Relaxed structures: KRbPdO2

In KRbPdO2, every Rb atom was replaced by Li or Cs. Each began in the structure of KRbPdO2, and the atoms and the lattice relaxed within its symmetry.

KRbPdO2 (C2/m), relaxed in HSE06:
{"group": "C2/m", "cell": {"a": 9.434, "b": 6.155, "c": 6.279, "beta": 109.42}, "sites": [["K", "4i", 0.1685, 0.5, 0.8342], ["O", "4g", 0, 0.2147, 0], ["O", "4h", 0, 0.2149, 0.5], ["Pd", "4i", 0.0003, 0, 0.2492], ["Rb", "4i", 0.1795, 0.5, 0.3389]]}

KLiPdO2 (C2/m), unstable to distortion according to a learned potential, relaxed in PBEsol:
{"group": "C2/m", "cell": {"a": 10.304, "b": 5.544, "c": 5.768, "beta": 107.3}, "sites": [["K", "4i", 0.2223, 0.5, 0.7902], ["Li", "4i", 0.0386, 0.5, 0.252], ["O", "4g", 0, 0.2529, 0], ["O", "4h", 0, 0.2566, 0.5], ["Pd", "4i", 0.0077, 0, 0.7512]]}

KLiPdO2 (C2/m), unstable to distortion according to a learned potential, relaxed in HSE06:
{"group": "C2/m", "cell": {"a": 10.727, "b": 5.575, "c": 5.799, "beta": 110.76}, "sites": [["K", "4i", 0.2252, 0.5, 0.7753], ["Li", "4i", 0.0267, 0.5, 0.2413], ["O", "4g", 0, 0.2496, 0], ["O", "4h", 0, 0.2536, 0.5], ["Pd", "4i", 0.0048, 0, 0.75]]}

CsKPdO2 (C2/m), relaxed in HSE06:
{"group": "C2/m", "cell": {"a": 10.236, "b": 6.184, "c": 6.31, "beta": 107.03}, "sites": [["Cs", "4i", 0.1977, 0.5, 0.3337], ["K", "4i", 0.1304, 0.5, 0.807], ["O", "4g", 0, 0.2139, 0], ["O", "4h", 0, 0.2141, 0.5], ["Pd", "4i", 0.0022, 0, 0.2482]]}

CsKPdO2 (C2/m), held on the lattice of KRbPdO2, relaxed in r2SCAN:
{"group": "C2/m", "cell": {"a": 9.354, "b": 6.128, "c": 6.324, "beta": 109.73}, "sites": [["Cs", "4i", 0.1833, 0.5, 0.3373], ["K", "4i", 0.1771, 0.5, 0.8353], ["O", "4g", 0, 0.2139, 0], ["O", "4h", 0, 0.216, 0.5], ["Pd", "4i", 0.0013, 0, 0.2493]]}

CsKPdO2 (C2/m), held on the lattice of KRbPdO2, relaxed in PBEsol:
{"group": "C2/m", "cell": {"a": 9.314, "b": 6.061, "c": 6.299, "beta": 109.75}, "sites": [["Cs", "4i", 0.183, 0.5, 0.3381], ["K", "4i", 0.1772, 0.5, 0.8361], ["O", "4g", 0, 0.2141, 0], ["O", "4h", 0, 0.216, 0.5], ["Pd", "4i", 0.0016, 0, 0.2496]]}

CsKPdO2 (C2/m), held on the lattice of KRbPdO2, relaxed in HSE06:
{"group": "C2/m", "cell": {"a": 9.438, "b": 6.154, "c": 6.278, "beta": 109.41}, "sites": [["Cs", "4i", 0.1828, 0.5, 0.3373], ["K", "4i", 0.1734, 0.5, 0.8335], ["O", "4g", 0, 0.2125, 0], ["O", "4h", 0, 0.2141, 0.5], ["Pd", "4i", 0.0011, 0, 0.2491]]}
